Relaxed structures from a DFT study of these cases:
- Ag (Fm-3m)
- pseudomorphic Ag on Zr(0001)

They can include metastable forms and reference structures, such as a clean host or a free molecule. Learned potentials proposed many of the starting structures, and made any amorphous part.

A clean slab (Zr8, net moment 2 μB), relaxed in r2SCAN+rVV10 with the first 2 atoms held:
8
Lattice="3.2337 0 0 1.6168 2.8005 0 0 0 40" pbc="T T F"
Zr 0 0 2
Zr 3.234 1.867 4.569
Zr 1.619 2.799 7.165
Zr 3.237 1.865 9.745
Zr 1.622 2.798 12.299
Zr 3.239 1.864 14.867
Zr 1.623 2.797 17.493
Zr 3.241 1.863 19.94

Whole layers (AgZr8, net moment 1.1 μB), relaxed in r2SCAN+rVV10 with the first 2 atoms held:
9
Lattice="3.2337 0 0 1.6168 2.8005 0 0 0 40" pbc="T T F"
Zr 0 0 2
Zr 3.234 1.867 4.569
Zr 3.233 0.001 7.17
Zr 3.233 1.87 9.744
Zr 3.232 0.004 12.298
Zr 3.232 1.872 14.881
Zr 3.232 0.006 17.458
Zr 3.232 1.874 19.978
Ag 3.232 0.008 22.245

Whole layers (AgZr8, net moment 1.1 μB), relaxed in r2SCAN+rVV10 with the first 2 atoms held:
9
Lattice="3.2337 0 0 1.6168 2.8005 0 0 0 40" pbc="T T F"
Zr 0 0 2
Zr 3.234 1.867 4.569
Zr 1.621 2.797 7.171
Zr 3.241 1.86 9.746
Zr 1.626 2.791 12.301
Zr 3.245 1.855 14.884
Zr 1.629 2.787 17.463
Zr 3.247 1.853 19.973
Ag 1.629 0.92 22.245

A clean slab (Zr8), relaxed in PBEsol with the first 2 atoms held:
8
Lattice="3.1849 0 0 1.5924 2.7582 0 0 0 39.3964" pbc="T T F"
Zr 0 0 1.97
Zr 3.185 1.839 4.5
Zr 0 0 7.08
Zr 3.185 1.839 9.662
Zr 0 0 12.191
Zr 3.185 1.839 14.765
Zr 0 0 17.366
Zr 3.185 1.839 19.771

Whole layers (AgZr8), relaxed in PBEsol with the first 2 atoms held:
9
Lattice="3.1849 0 0 1.5924 2.7582 0 0 0 39.3964" pbc="T T F"
Zr 0 0 1.97
Zr 3.185 1.839 4.5
Zr 1.595 2.755 7.085
Zr 3.19 1.833 9.658
Zr 1.599 2.75 12.199
Zr 3.194 1.828 14.773
Zr 1.603 2.745 17.325
Zr 3.196 1.825 19.858
Ag 1.603 2.744 22.117

A clean slab (Zr8), relaxed in rev-vdW-DF2 with the first 2 atoms held:
8
Lattice="3.2066 0 0 1.6033 2.777 0 0 0 39.6648" pbc="T T F"
Zr 0 0 1.983
Zr 3.207 1.851 4.531
Zr 0 0 7.125
Zr 3.207 1.851 9.722
Zr 0 0 12.266
Zr 3.207 1.851 14.855
Zr 0 0 17.471
Zr 3.207 1.851 19.892

Whole layers (AgZr8), relaxed in rev-vdW-DF2 with the first 2 atoms held:
9
Lattice="3.2066 0 0 1.6033 2.777 0 0 0 39.6648" pbc="T T F"
Zr 0 0 1.983
Zr 3.207 1.851 4.531
Zr 3.201 0.007 7.128
Zr 3.195 1.865 9.715
Zr 3.191 0.019 12.27
Zr 3.187 1.875 14.857
Zr 3.185 0.027 17.425
Zr 3.183 1.88 19.968
Ag 3.183 0.029 22.26

A clean slab (Zr8, net moment 0.3 μB), relaxed in RPBE with the first 2 atoms held:
8
Lattice="3.2599 0 0 1.63 2.8232 0 0 0 40.324" pbc="T T F"
Zr 0 0 2.016
Zr 3.26 1.882 4.606
Zr 0 0 7.234
Zr 3.26 1.882 9.853
Zr 0 0 12.436
Zr 3.26 1.882 15.044
Zr 0 0 17.705
Zr 3.26 1.882 20.143

Whole layers (AgZr8, net moment 0.3 μB), relaxed in RPBE with the first 2 atoms held:
9
Lattice="3.2599 0 0 1.63 2.8232 0 0 0 40.324" pbc="T T F"
Zr 0 0 2.016
Zr 3.26 1.882 4.606
Zr 3.259 0.001 7.238
Zr 3.258 1.884 9.852
Zr 3.257 0.003 12.441
Zr 3.257 1.886 15.056
Zr 3.256 0.004 17.664
Zr 3.256 1.887 20.221
Ag 3.256 0.005 22.562

Whole layers (Ag2Zr8), relaxed in PBEsol with the first 2 atoms held:
10
Lattice="3.1849 0 0 1.5924 2.7582 0 0 0 39.3964" pbc="T T F"
Zr 0 0 1.97
Zr 3.185 1.839 4.5
Zr 3.183 0 7.083
Zr 3.18 1.838 9.659
Zr 3.179 0 12.196
Zr 3.178 1.839 14.771
Zr 3.178 0 17.339
Zr 3.179 1.839 19.848
Ag 3.18 0 22.182
Ag 1.587 0.92 24.305

Whole layers (Ag2Zr8), relaxed in rev-vdW-DF2 with the first 2 atoms held:
10
Lattice="3.2066 0 0 1.6033 2.777 0 0 0 39.6648" pbc="T T F"
Zr 0 0 1.983
Zr 3.207 1.851 4.531
Zr 4.809 2.776 7.128
Zr 3.203 1.849 9.72
Zr 4.806 2.775 12.271
Zr 3.202 1.849 14.861
Zr 4.805 2.775 17.445
Zr 3.202 1.849 19.967
Ag 4.805 2.776 22.323
Ag 1.599 0.925 24.502

Whole layers (Ag2Zr8, net moment 0.3 μB), relaxed in RPBE with the first 2 atoms held:
10
Lattice="3.2599 0 0 1.63 2.8232 0 0 0 40.324" pbc="T T F"
Zr 0 0 2.016
Zr 3.26 1.882 4.606
Zr 0 0 7.236
Zr 3.26 1.882 9.852
Zr 1.631 2.823 12.439
Zr 3.261 1.882 15.053
Zr 1.631 2.823 17.68
Zr 3.261 1.882 20.218
Ag 1.631 2.823 22.629
Ag 1.631 0.941 24.892

Whole layers (Ag2Zr8, net moment 1.1 μB), relaxed in r2SCAN+rVV10 with the first 2 atoms held:
10
Lattice="3.2337 0 0 1.6168 2.8005 0 0 0 40" pbc="T T F"
Zr 0 0 2
Zr 3.234 1.867 4.569
Zr 0.001 0 7.167
Zr 3.236 1.867 9.744
Zr 0.003 0 12.298
Zr 3.237 1.867 14.872
Zr 0.004 0 17.469
Zr 3.238 1.867 19.974
Ag 0.005 0 22.319
Ag 1.622 0.934 24.44

Whole layers (Ag2Zr8, net moment 1.1 μB), relaxed in r2SCAN+rVV10 with the first 2 atoms held:
10
Lattice="3.2337 0 0 1.6168 2.8005 0 0 0 40" pbc="T T F"
Zr 0 0 2
Zr 3.234 1.867 4.569
Zr 1.618 2.8 7.167
Zr 3.236 1.866 9.744
Zr 1.619 2.799 12.298
Zr 3.237 1.865 14.872
Zr 1.62 2.799 17.468
Zr 3.237 1.865 19.973
Ag 1.62 2.799 22.319
Ag 3.237 1.865 24.443

Whole layers (Ag2Zr8, net moment 1.1 μB), relaxed in r2SCAN+rVV10 with the first 2 atoms held:
10
Lattice="3.2337 0 0 1.6168 2.8005 0 0 0 40" pbc="T T F"
Zr 0 0 2
Zr 3.234 1.867 4.569
Zr 3.233 0.001 7.167
Zr 3.232 1.868 9.743
Zr 3.231 0.002 12.296
Zr 3.23 1.869 14.869
Zr 3.23 0.002 17.464
Zr 3.23 1.87 19.952
Ag 1.613 0.936 22.28
Ag 3.229 1.87 24.399

Whole layers (Ag2Zr8, net moment 1.1 μB), relaxed in r2SCAN+rVV10 with the first 2 atoms held:
10
Lattice="3.2337 0 0 1.6168 2.8005 0 0 0 40" pbc="T T F"
Zr 0 0 2
Zr 3.234 1.867 4.569
Zr 3.233 0 7.167
Zr 3.232 1.868 9.743
Zr 3.232 0.001 12.296
Zr 3.231 1.868 14.869
Zr 3.231 0.001 17.464
Zr 3.231 1.868 19.954
Ag 1.614 0.935 22.282
Ag 3.231 0.001 24.401

Whole layers (Ag2Zr8), relaxed in PBEsol with the first 2 atoms held:
10
Lattice="3.1849 0 0 1.5924 2.7582 0 0 0 39.3964" pbc="T T F"
Zr 0 0 1.97
Zr 3.185 1.839 4.5
Zr 3.185 0 7.084
Zr 3.184 1.839 9.659
Zr 3.184 0.001 12.194
Zr 3.184 1.839 14.77
Zr 3.183 0.001 17.332
Zr 3.183 1.84 19.825
Ag 1.59 0.92 22.147
Ag 3.183 0.001 24.27

Whole layers (Ag2Zr8), relaxed in rev-vdW-DF2 with the first 2 atoms held:
10
Lattice="3.2066 0 0 1.6033 2.777 0 0 0 39.6648" pbc="T T F"
Zr 0 0 1.983
Zr 3.207 1.851 4.531
Zr 3.201 0.003 7.129
Zr 3.195 1.858 9.72
Zr 3.192 0.009 12.27
Zr 3.188 1.862 14.861
Zr 3.187 0.012 17.441
Zr 3.187 1.863 19.944
Ag 1.584 0.937 22.29
Ag 3.187 0.012 24.469

Whole layers (Ag2Zr8, net moment 0.3 μB), relaxed in RPBE with the first 2 atoms held:
10
Lattice="3.2599 0 0 1.63 2.8232 0 0 0 40.324" pbc="T T F"
Zr 0 0 2.016
Zr 3.26 1.882 4.606
Zr 0 0 7.237
Zr 3.26 1.882 9.853
Zr 0 0 12.438
Zr 3.26 1.882 15.052
Zr 0 0 17.677
Zr 3.26 1.882 20.198
Ag 1.63 0.941 22.597
Ag 1.63 2.823 24.859

Whole layers (Ag3Zr8), relaxed in PBEsol with the first 2 atoms held:
11
Lattice="3.1849 0 0 1.5924 2.7582 0 0 0 39.3964" pbc="T T F"
Zr 0 0 1.97
Zr 3.185 1.839 4.5
Zr 3.184 0.001 7.081
Zr 3.183 1.842 9.658
Zr 3.183 0.004 12.196
Zr 3.182 1.843 14.764
Zr 3.182 0.005 17.343
Zr 3.182 1.844 19.854
Ag 3.182 0.005 22.19
Ag 1.59 0.925 24.342
Ag 3.182 1.844 26.428

Whole layers (Ag3Zr8), relaxed in rev-vdW-DF2 with the first 2 atoms held:
11
Lattice="3.2066 0 0 1.6033 2.777 0 0 0 39.6648" pbc="T T F"
Zr 0 0 1.983
Zr 3.207 1.851 4.531
Zr 0.002 0.001 7.128
Zr 3.21 1.852 9.723
Zr 0.005 0.001 12.275
Zr 3.213 1.852 14.86
Zr 1.611 2.776 17.456
Zr 3.215 1.85 19.979
Ag 1.612 2.775 22.34
Ag 1.612 0.923 24.539
Ag 3.216 1.849 26.682

Whole layers (Ag3Zr8, net moment 0.3 μB), relaxed in RPBE with the first 2 atoms held:
11
Lattice="3.2599 0 0 1.63 2.8232 0 0 0 40.324" pbc="T T F"
Zr 0 0 2.016
Zr 3.26 1.882 4.606
Zr 3.26 0 7.235
Zr 3.259 1.883 9.852
Zr 3.259 0.001 12.442
Zr 3.259 1.883 15.05
Zr 3.259 0.001 17.687
Zr 3.259 1.883 20.227
Ag 3.259 0.001 22.643
Ag 1.629 0.942 24.938
Ag 3.259 1.883 27.161

Whole layers (Ag3Zr8, net moment 1.1 μB), relaxed in r2SCAN+rVV10 with the first 2 atoms held:
11
Lattice="3.2337 0 0 1.6168 2.8005 0 0 0 40" pbc="T T F"
Zr 0 0 2
Zr 3.234 1.867 4.569
Zr 1.616 2.798 7.165
Zr 3.232 1.863 9.742
Zr 1.614 2.795 12.299
Zr 3.231 1.86 14.867
Zr 1.613 2.792 17.472
Zr 3.23 1.858 19.982
Ag 1.612 2.79 22.323
Ag 1.612 0.923 24.463
Ag 3.229 1.856 26.54

Whole layers (Ag3Zr8, net moment 1.1 μB), relaxed in r2SCAN+rVV10 with the first 2 atoms held:
11
Lattice="3.2337 0 0 1.6168 2.8005 0 0 0 40" pbc="T T F"
Zr 0 0 2
Zr 3.234 1.867 4.569
Zr 4.849 2.798 7.165
Zr 3.23 1.863 9.742
Zr 4.845 2.795 12.299
Zr 3.227 1.86 14.867
Zr 4.841 2.791 17.472
Zr 3.223 1.856 19.982
Ag 4.837 2.787 22.322
Ag 1.602 0.918 24.469
Ag 4.835 2.784 26.555

Whole layers (Ag3Zr8, net moment 1.1 μB), relaxed in r2SCAN+rVV10 with the first 2 atoms held:
11
Lattice="3.2337 0 0 1.6168 2.8005 0 0 0 40" pbc="T T F"
Zr 0 0 2
Zr 3.234 1.867 4.569
Zr 1.617 2.8 7.165
Zr 3.235 1.866 9.744
Zr 1.618 2.799 12.3
Zr 3.235 1.865 14.869
Zr 1.617 2.798 17.474
Zr 3.234 1.865 19.981
Ag 1.616 2.799 22.332
Ag 3.233 1.865 24.493
Ag 1.616 2.799 26.584

Whole layers (Ag3Zr8, net moment 1.1 μB), relaxed in r2SCAN+rVV10 with the first 2 atoms held:
11
Lattice="3.2337 0 0 1.6168 2.8005 0 0 0 40" pbc="T T F"
Zr 0 0 2
Zr 3.234 1.867 4.569
Zr 3.231 0.002 7.165
Zr 3.229 1.87 9.743
Zr 3.228 0.003 12.299
Zr 3.226 1.871 14.867
Zr 3.225 0.005 17.472
Zr 3.225 1.872 19.979
Ag 3.225 0.005 22.329
Ag 3.225 1.872 24.481
Ag 1.608 0.938 26.562

Whole layers (Ag3Zr8, net moment 1.1 μB), relaxed in r2SCAN+rVV10 with the first 2 atoms held:
11
Lattice="3.2337 0 0 1.6168 2.8005 0 0 0 40" pbc="T T F"
Zr 0 0 2
Zr 3.234 1.867 4.569
Zr 0.002 0 7.167
Zr 3.238 1.867 9.745
Zr 0.005 0.001 12.299
Zr 3.241 1.868 14.87
Zr 0.008 0.001 17.466
Zr 3.242 1.868 19.965
Ag 1.626 0.935 22.301
Ag 3.243 1.869 24.454
Ag 0.01 0.002 26.54

Whole layers (Ag3Zr8, net moment 1.1 μB), relaxed in r2SCAN+rVV10 with the first 2 atoms held:
11
Lattice="3.2337 0 0 1.6168 2.8005 0 0 0 40" pbc="T T F"
Zr 0 0 2
Zr 3.234 1.867 4.569
Zr 0.001 0 7.167
Zr 3.236 1.867 9.745
Zr 1.619 2.8 12.299
Zr 3.237 1.867 14.87
Zr 1.62 2.8 17.466
Zr 3.237 1.866 19.964
Ag 1.621 0.933 22.301
Ag 3.237 1.867 24.462
Ag 1.621 0.933 26.557

Whole layers (Ag3Zr8, net moment 1.1 μB), relaxed in r2SCAN+rVV10 with the first 2 atoms held:
11
Lattice="3.2337 0 0 1.6168 2.8005 0 0 0 40" pbc="T T F"
Zr 0 0 2
Zr 3.234 1.867 4.569
Zr 3.228 0.002 7.167
Zr 3.224 1.87 9.744
Zr 3.22 0.004 12.298
Zr 3.217 1.872 14.867
Zr 3.214 0.005 17.465
Zr 3.213 1.872 19.966
Ag 1.595 0.939 22.295
Ag 3.211 0.005 24.449
Ag 1.593 0.939 26.539

Whole layers (Ag3Zr8, net moment 1.1 μB), relaxed in r2SCAN+rVV10 with the first 2 atoms held:
11
Lattice="3.2337 0 0 1.6168 2.8005 0 0 0 40" pbc="T T F"
Zr 0 0 2
Zr 3.234 1.867 4.569
Zr 3.232 0.001 7.167
Zr 3.231 1.868 9.744
Zr 3.23 0.001 12.298
Zr 3.229 1.869 14.868
Zr 3.228 0.002 17.465
Zr 3.229 1.869 19.967
Ag 1.612 0.935 22.297
Ag 3.228 0.002 24.444
Ag 3.228 1.869 26.527

Whole layers (Ag3Zr8), relaxed in PBEsol with the first 2 atoms held:
11
Lattice="3.1849 0 0 1.5924 2.7582 0 0 0 39.3964" pbc="T T F"
Zr 0 0 1.97
Zr 3.185 1.839 4.5
Zr 3.182 0.001 7.082
Zr 3.179 1.841 9.658
Zr 3.178 0.003 12.193
Zr 3.176 1.843 14.764
Zr 3.175 0.005 17.331
Zr 3.174 1.844 19.831
Ag 1.582 0.925 22.158
Ag 3.174 0.005 24.313
Ag 3.174 1.844 26.402

Whole layers (Ag3Zr8), relaxed in rev-vdW-DF2 with the first 2 atoms held:
11
Lattice="3.2066 0 0 1.6033 2.777 0 0 0 39.6648" pbc="T T F"
Zr 0 0 1.983
Zr 3.207 1.851 4.531
Zr 1.607 2.775 7.128
Zr 3.215 1.847 9.72
Zr 1.613 2.772 12.27
Zr 3.219 1.845 14.858
Zr 1.616 2.77 17.441
Zr 3.219 1.845 19.953
Ag 1.614 0.92 22.305
Ag 1.613 2.772 24.508
Ag 3.216 1.846 26.653

Whole layers (Ag3Zr8, net moment 0.3 μB), relaxed in RPBE with the first 2 atoms held:
11
Lattice="3.2599 0 0 1.63 2.8232 0 0 0 40.324" pbc="T T F"
Zr 0 0 2.016
Zr 3.26 1.882 4.606
Zr 1.633 2.821 7.236
Zr 3.267 1.879 9.853
Zr 1.639 2.819 12.439
Zr 3.272 1.876 15.05
Zr 1.644 2.816 17.679
Zr 3.275 1.875 20.209
Ag 1.647 0.933 22.615
Ag 1.647 2.814 24.914
Ag 3.278 1.873 27.141

Whole layers (AgZr8, net moment 0.3 μB), relaxed in r2SCAN+rVV10 with the first 2 atoms held:
9
Lattice="3.2337 0 0 1.6168 2.8005 0 0 0 40" pbc="T T F"
Zr 0 0 2
Zr 3.234 1.867 4.569
Zr 0 0 7.174
Zr 3.234 1.867 9.742
Zr 1.618 2.8 12.298
Zr 3.235 1.867 14.911
Zr 1.618 2.8 17.402
Ag 3.235 1.867 19.781
Zr 0.001 0 22.114

Whole layers (AgZr8, net moment 1.4 μB), relaxed in r2SCAN+rVV10 with the first 2 atoms held:
9
Lattice="3.2337 0 0 1.6168 2.8005 0 0 0 40" pbc="T T F"
Zr 0 0 2
Zr 3.234 1.867 4.569
Zr 0 0 7.174
Zr 3.234 1.867 9.743
Zr 0 0 12.299
Zr 3.234 1.867 14.913
Zr 0 0 17.411
Ag 3.234 1.867 19.788
Zr 1.617 0.933 22.108

Whole layers (AgZr8, net moment 0.4 μB), relaxed in PBEsol with the first 2 atoms held:
9
Lattice="3.1849 0 0 1.5924 2.7582 0 0 0 39.3964" pbc="T T F"
Zr 0 0 1.97
Zr 3.185 1.839 4.5
Zr 3.184 0 7.086
Zr 3.183 1.84 9.652
Zr 3.183 0.001 12.199
Zr 3.183 1.84 14.786
Zr 3.183 0.002 17.283
Ag 3.182 1.84 19.652
Zr 1.59 0.921 21.97

Whole layers (AgZr8, net moment 0.4 μB), relaxed in rev-vdW-DF2 with the first 2 atoms held:
9
Lattice="3.2066 0 0 1.6033 2.777 0 0 0 39.6648" pbc="T T F"
Zr 0 0 1.983
Zr 3.207 1.851 4.531
Zr 3.206 0 7.131
Zr 3.206 1.852 9.712
Zr 3.205 0.001 12.273
Zr 3.205 1.852 14.877
Zr 3.205 0.001 17.385
Ag 3.204 1.853 19.777
Zr 1.601 0.927 22.124

Whole layers (AgZr8, net moment 0.3 μB), relaxed in RPBE with the first 2 atoms held:
9
Lattice="3.2599 0 0 1.63 2.8232 0 0 0 40.324" pbc="T T F"
Zr 0 0 2.016
Zr 3.26 1.882 4.606
Zr 0 0 7.241
Zr 3.26 1.882 9.848
Zr 0 0 12.439
Zr 3.26 1.882 15.084
Zr 0 0 17.61
Ag 3.26 1.882 20.06
Zr 1.63 0.941 22.45
